Relaxed surfaces of MnWN2 (P63/mmc)

Miller indices refer to the conventional cell with roughly a = 2.9 Å, c = 10.8 Å. A slab's termination, or an adsorbate's site, needn't be the most stable one. Unless it was free, the lattice is the bulk crystal's, which may come from another functional.

A (0001) slab (8 Mn, 16 N and 8 W atoms), relaxed in r2SCAN with the first 12 atoms held:
32
Lattice="5.0694 0 0 0 5.8444 0 0 0 25.633" pbc="T T F"
N 1.692 0.007 11.383
N 4.226 1.454 11.383
N 1.692 2.929 11.383
N 4.226 4.377 11.383
Mn 2.535 1.528 12.816
Mn 0 2.855 12.816
Mn 2.535 4.45 12.816
Mn 0 5.777 12.816
N 3.378 0.007 14.25
N 0.843 1.454 14.25
N 3.378 2.929 14.25
N 0.843 4.377 14.25
Mn 5.066 2.795 7.649
Mn 2.531 4.511 7.649
N 1.679 2.948 8.815
N 4.214 4.358 8.815
N 4.231 1.469 8.86
N 1.696 5.836 8.86
W 3.391 0.012 10.073
W 0.856 1.449 10.073
W 3.373 2.909 10.099
W 0.838 4.396 10.099
W 4.231 1.474 15.534
W 1.697 5.831 15.534
W 1.679 2.934 15.56
W 4.213 4.371 15.56
N 3.39 0.026 16.818
N 0.856 1.436 16.818
N 3.373 2.914 16.773
N 0.838 4.391 16.773
Mn 2.538 1.589 17.984
Mn 0.003 5.717 17.984

A (0001) slab (8 Mn, 16 N and 8 W atoms), relaxed in r2SCAN with the first 16 atoms held:
32
Lattice="5.0694 0 0 0 5.8444 0 0 0 24.1992" pbc="T T F"
W 0.846 1.463 10.093
W 3.381 2.921 10.093
W 0.846 4.385 10.093
W 3.381 5.843 10.093
N 1.692 0.007 11.383
N 4.226 1.454 11.383
N 1.692 2.929 11.383
N 4.226 4.377 11.383
Mn 2.535 1.528 12.816
Mn 0 2.855 12.816
Mn 2.535 4.45 12.816
Mn 0 5.777 12.816
N 3.378 0.007 14.25
N 0.843 1.454 14.25
N 3.378 2.929 14.25
N 0.843 4.377 14.25
Mn 2.524 1.534 7.413
Mn 5.059 2.849 7.414
Mn 2.524 4.456 7.414
Mn 5.059 5.771 7.413
N 1.694 0.02 8.794
N 4.228 1.441 8.794
N 1.694 2.942 8.794
N 4.228 4.364 8.794
W 1.708 0 15.607
W 4.242 1.461 15.607
W 1.708 2.922 15.607
W 4.243 4.384 15.607
N 3.47 0.001 16.677
N 0.935 1.46 16.677
N 3.47 2.924 16.678
N 0.935 4.382 16.678

A (10-10) slab (24 Mn, 48 N and 24 W atoms), relaxed in r2SCAN with the first 48 atoms held:
96
Lattice="5.8444 0 0 0 10.893 0 0 0 29.9481" pbc="T T F"
W 1.463 2.723 11.593
W 4.385 2.723 11.593
N 1.454 6.88 11.596
N 4.377 6.88 11.596
N 1.454 9.459 11.596
N 4.377 9.459 11.596
Mn 2.855 0 12.439
Mn 5.777 0 12.439
Mn 2.855 5.446 12.439
Mn 5.777 5.446 12.439
N 1.454 1.434 13.283
N 4.377 1.434 13.283
N 1.454 4.013 13.283
N 4.377 4.013 13.283
W 1.463 8.17 13.286
W 4.385 8.17 13.286
W 2.921 2.723 14.128
W 5.843 2.723 14.128
N 0.007 6.88 14.131
N 2.929 6.88 14.131
N 0.007 9.459 14.131
N 2.929 9.459 14.131
Mn 1.528 0 14.974
Mn 4.45 0 14.974
Mn 1.528 5.446 14.974
Mn 4.45 5.446 14.974
N 0.007 1.434 15.817
N 2.929 1.434 15.817
N 0.007 4.013 15.817
N 2.929 4.013 15.817
W 2.921 8.17 15.82
W 5.843 8.17 15.82
W 1.463 2.723 16.662
W 4.385 2.723 16.662
N 1.454 6.88 16.666
N 4.377 6.88 16.666
N 1.454 9.459 16.666
N 4.377 9.459 16.666
Mn 2.855 0 17.509
Mn 5.777 0 17.509
Mn 2.855 5.446 17.509
Mn 5.777 5.446 17.509
N 1.454 1.434 18.352
N 4.377 1.434 18.352
N 1.454 4.013 18.352
N 4.377 4.013 18.352
W 1.463 8.17 18.355
W 4.385 8.17 18.355
Mn 2.897 5.381 7.48
Mn 5.819 5.382 7.48
N 1.468 4.159 8.223
N 4.39 4.159 8.223
W 1.462 7.862 8.314
W 4.384 7.862 8.314
N 1.458 1.524 8.404
N 4.38 1.524 8.404
N 2.916 9.169 8.862
N 5.838 9.169 8.862
Mn 0 0.217 8.998
Mn 2.922 0.217 8.997
W 2.913 2.805 9.058
W 5.835 2.805 9.058
N 0.002 6.735 9.238
N 2.925 6.735 9.238
Mn 1.529 5.371 9.967
Mn 4.452 5.371 9.967
N 0.001 1.507 10.752
N 2.923 1.507 10.752
N 0.014 4.031 10.78
N 2.936 4.031 10.781
W 2.918 8.187 10.772
W 5.841 8.187 10.772
W 2.918 2.741 19.176
W 5.841 2.74 19.176
N 0.001 6.953 19.196
N 2.923 6.953 19.196
N 0.014 9.477 19.168
N 2.936 9.477 19.167
Mn 1.529 10.818 19.981
Mn 4.452 10.817 19.981
N 0.002 1.289 20.71
N 2.925 1.289 20.71
Mn 0 5.663 20.95
W 2.913 8.251 20.89
W 5.835 8.251 20.89
Mn 2.922 5.663 20.951
N 2.916 3.722 21.086
N 5.838 3.722 21.086
N 1.458 6.971 21.544
N 4.38 6.971 21.544
W 1.462 2.415 21.634
W 4.384 2.415 21.634
N 1.468 9.605 21.725
N 4.39 9.606 21.725
Mn 2.897 10.828 22.468
Mn 5.819 10.828 22.468

A (10-12) slab (24 Mn, 48 N and 24 W atoms, net moment 0.1 μB), relaxed in r2SCAN with the first 34 atoms held:
96
Lattice="5.8444 0 0 0 12.0148 0 0 0 28.5281" pbc="T T F"
N 1.454 6.793 11.966
N 4.377 6.793 11.966
N 0.007 9.751 12.407
N 2.929 9.751 12.407
W 1.463 4.911 12.954
W 4.385 4.911 12.954
N 0.007 3.385 13.176
N 2.929 3.385 13.176
Mn 1.528 1.73 13.335
Mn 4.45 1.73 13.335
Mn 2.855 7.737 13.335
Mn 5.777 7.737 13.335
N 0.007 0.074 13.495
N 2.929 0.074 13.495
W 1.463 10.563 13.717
W 4.385 10.563 13.717
N 0.007 5.723 14.264
N 2.929 5.723 14.264
N 1.454 8.681 14.705
N 4.377 8.681 14.705
W 2.921 3.841 15.252
W 5.843 3.841 15.252
N 1.454 2.316 15.474
N 4.377 2.316 15.474
Mn 2.855 0.66 15.633
Mn 5.777 0.66 15.633
Mn 1.528 6.668 15.633
Mn 4.45 6.668 15.633
N 1.454 11.019 15.793
N 4.377 11.019 15.793
W 2.921 9.494 16.015
W 5.843 9.494 16.015
N 1.454 4.654 16.562
N 4.377 4.654 16.562
N 2.913 8.584 7.654
Mn 1.56 10.268 7.954
Mn 4.303 10.269 7.962
N 0.009 11.698 7.988
N 2.929 11.793 7.972
N 5.829 5.767 8.521
N 2.907 5.744 8.576
W 1.521 7.279 8.556
W 4.311 7.271 8.556
Mn 1.531 3.85 8.659
Mn 4.48 3.859 8.656
N 0.017 2.269 8.892
N 2.941 2.298 8.908
W 1.465 0.714 9.103
W 4.397 0.716 9.103
N 5.837 7.902 9.812
N 2.92 7.841 9.976
N 1.474 10.916 10.142
N 4.374 10.916 10.141
W 2.918 5.969 10.706
W 5.84 6.003 10.659
N 1.446 4.48 10.856
N 4.391 4.481 10.855
Mn 1.482 9.02 10.909
Mn 4.42 9.02 10.913
Mn 2.858 2.798 10.964
Mn 5.779 2.798 10.968
N 1.457 1.183 11.194
N 4.38 1.183 11.194
W 0.001 11.67 11.416
W 2.923 11.675 11.42
N 0.003 7.613 16.988
N 2.925 7.612 16.987
W 1.464 2.785 17.548
W 4.385 2.769 17.549
N 0.01 1.25 17.761
N 2.929 1.246 17.763
Mn 2.856 5.564 17.944
Mn 5.813 5.576 17.93
Mn 1.519 11.554 17.938
Mn 4.44 11.597 18.001
N 2.93 9.919 18.101
N 5.842 9.921 18.102
W 1.461 8.411 18.305
W 4.383 8.41 18.295
N 2.943 3.565 18.89
N 5.828 3.563 18.893
N 4.371 6.465 19.245
N 1.449 6.445 19.283
W 0.028 1.644 19.8
W 2.905 1.644 19.798
N 1.463 0.033 19.952
N 4.387 0.197 20.142
Mn 4.447 4.44 20.164
Mn 2.877 10.544 20.319
Mn 5.812 10.557 20.319
Mn 1.509 4.361 20.364
N 1.466 8.784 20.401
N 4.387 8.8 20.403
W 2.922 7.316 20.482
W 5.823 7.313 20.483
N 1.47 2.444 20.938

A (10-14) slab (24 Mn, 48 N and 24 W atoms), relaxed in r2SCAN with the first 36 atoms held:
96
Lattice="5.8444 0 0 0 14.8812 0 0 0 25.8722" pbc="T T F"
Mn 2.855 3.987 11.081
Mn 5.777 3.987 11.081
Mn 2.855 11.427 11.081
Mn 5.777 11.427 11.081
N 0.007 9.225 11.342
N 2.929 9.225 11.342
N 1.454 5.611 11.44
N 4.377 5.611 11.44
W 2.921 7.13 11.7
W 5.843 7.13 11.7
W 1.463 13.997 12.317
W 4.385 13.997 12.317
N 0.007 0.636 12.576
N 2.929 0.636 12.576
N 1.454 11.902 12.675
N 4.377 11.902 12.675
Mn 1.528 2.26 12.936
Mn 4.45 2.26 12.936
Mn 1.528 9.7 12.936
Mn 4.45 9.7 12.936
N 1.454 7.499 13.197
N 4.377 7.499 13.197
N 0.007 3.884 13.296
N 2.929 3.884 13.296
W 1.463 5.404 13.556
W 4.385 5.404 13.556
W 2.921 12.271 14.172
W 5.843 12.271 14.172
N 1.454 13.79 14.432
N 4.377 13.79 14.432
N 0.007 10.176 14.53
N 2.929 10.176 14.53
Mn 2.855 0.533 14.791
Mn 5.777 0.533 14.791
Mn 2.855 7.974 14.791
Mn 5.777 7.974 14.791
Mn 2.893 8.045 7.368
Mn 2.867 0.236 7.566
N 1.504 9.422 7.71
N 4.328 9.412 7.706
N 0.007 12.511 7.79
N 2.908 12.804 7.827
W 5.83 10.672 8.18
W 2.917 10.87 8.228
W 1.46 2.624 8.796
W 4.357 2.605 8.786
N 0.011 4.094 8.805
N 2.928 4.105 8.884
N 1.455 0.533 8.999
N 4.363 0.543 8.988
Mn 1.377 13.279 8.975
Mn 4.469 13.277 9.023
Mn 1.5 5.742 9.127
Mn 4.466 5.685 9.121
N 2.922 7.353 9.51
N 0.001 7.337 9.59
N 1.438 10.96 9.672
N 4.363 10.952 9.674
W 4.386 8.841 9.85
W 1.453 8.848 9.852
W 2.914 0.831 10.496
W 5.835 0.821 10.458
N 1.438 2.357 10.779
N 4.37 2.361 10.77
N 0.006 13.622 10.777
N 2.921 13.64 10.817
N 1.448 2.158 15.102
N 4.36 2.163 15.093
N 2.928 5.779 15.095
N 5.844 5.761 15.056
W 2.913 3.698 15.415
W 5.836 3.688 15.376
W 1.464 10.56 16.023
W 4.375 10.552 16.02
N 1.44 8.449 16.199
N 4.36 8.441 16.201
N 2.923 12.064 16.282
N 0 12.048 16.362
Mn 4.422 13.658 16.745
Mn 1.545 6.124 16.85
Mn 1.544 13.716 16.751
N 1.441 3.977 16.883
N 4.378 3.987 16.873
Mn 4.298 6.121 16.897
N 0.007 0.414 16.988
N 2.934 0.425 17.068
W 1.435 1.915 17.086
W 4.382 1.896 17.077
W 5.838 8.531 17.644
W 2.908 8.729 17.693
N 5.829 6.598 18.046
N 2.928 6.89 18.082
N 1.405 9.989 18.167
N 4.426 9.979 18.163
Mn 5.789 4.281 18.306
Mn 5.815 11.355 18.505

A (10-14) slab (24 Mn, 48 N and 24 W atoms), relaxed in r2SCAN with the first 36 atoms held:
96
Lattice="5.8444 0 0 0 14.8812 0 0 0 25.8722" pbc="T T F"
Mn 2.855 3.987 11.081
Mn 5.777 3.987 11.081
Mn 2.855 11.427 11.081
Mn 5.777 11.427 11.081
N 0.007 9.225 11.342
N 2.929 9.225 11.342
N 1.454 5.611 11.44
N 4.377 5.611 11.44
W 2.921 7.13 11.7
W 5.843 7.13 11.7
W 1.463 13.997 12.317
W 4.385 13.997 12.317
N 0.007 0.636 12.576
N 2.929 0.636 12.576
N 1.454 11.902 12.675
N 4.377 11.902 12.675
Mn 1.528 2.26 12.936
Mn 4.45 2.26 12.936
Mn 1.528 9.7 12.936
Mn 4.45 9.7 12.936
N 1.454 7.499 13.197
N 4.377 7.499 13.197
N 0.007 3.884 13.296
N 2.929 3.884 13.296
W 1.463 5.404 13.556
W 4.385 5.404 13.556
W 2.921 12.271 14.172
W 5.843 12.271 14.172
N 1.454 13.79 14.432
N 4.377 13.79 14.432
N 0.007 10.176 14.53
N 2.929 10.176 14.53
Mn 2.855 0.533 14.791
Mn 5.777 0.533 14.791
Mn 2.855 7.974 14.791
Mn 5.777 7.974 14.791
Mn 2.918 8.06 7.365
Mn 2.889 0.256 7.572
N 1.494 9.384 7.718
N 4.318 9.44 7.692
N 5.778 12.462 7.727
N 2.93 12.787 7.804
W 0.012 10.656 8.163
W 2.891 10.883 8.232
W 1.465 2.63 8.794
W 4.35 2.605 8.788
N 5.829 4.085 8.782
N 2.905 4.107 8.891
Mn 1.331 13.328 8.915
N 1.454 0.545 8.991
N 4.359 0.527 8.995
Mn 4.455 13.237 8.983
Mn 4.464 5.691 9.131
Mn 1.496 5.763 9.12
N 2.932 7.35 9.506
N 5.84 7.333 9.587
N 1.425 10.954 9.674
N 4.364 10.964 9.667
W 4.387 8.848 9.85
W 1.453 8.84 9.854
W 2.912 0.826 10.497
W 5.83 0.819 10.456
N 1.435 2.358 10.774
N 4.365 2.357 10.773
N 2.93 13.641 10.827
N 5.836 13.624 10.786
N 0.008 5.76 15.045
N 1.443 2.163 15.1
N 4.358 2.162 15.098
N 2.914 5.777 15.086
W 2.908 3.701 15.416
W 5.834 3.694 15.375
W 1.465 10.553 16.022
W 4.375 10.561 16.018
N 1.442 8.437 16.205
N 4.347 8.447 16.198
N 2.918 12.068 16.285
N 0.01 12.051 16.366
Mn 1.542 13.71 16.741
Mn 4.418 13.638 16.752
N 1.437 3.993 16.877
N 4.376 3.975 16.881
Mn 1.533 6.164 16.89
N 5.827 0.412 16.982
Mn 4.253 6.073 16.958
N 2.907 0.435 17.091
W 1.427 1.914 17.085
W 4.387 1.889 17.078
W 5.813 8.518 17.64
W 2.934 8.745 17.709
N 0.008 6.615 18.069
N 2.856 6.939 18.145
N 1.396 9.961 18.18
N 4.417 10.017 18.155
Mn 5.811 4.261 18.3
Mn 5.84 11.341 18.507
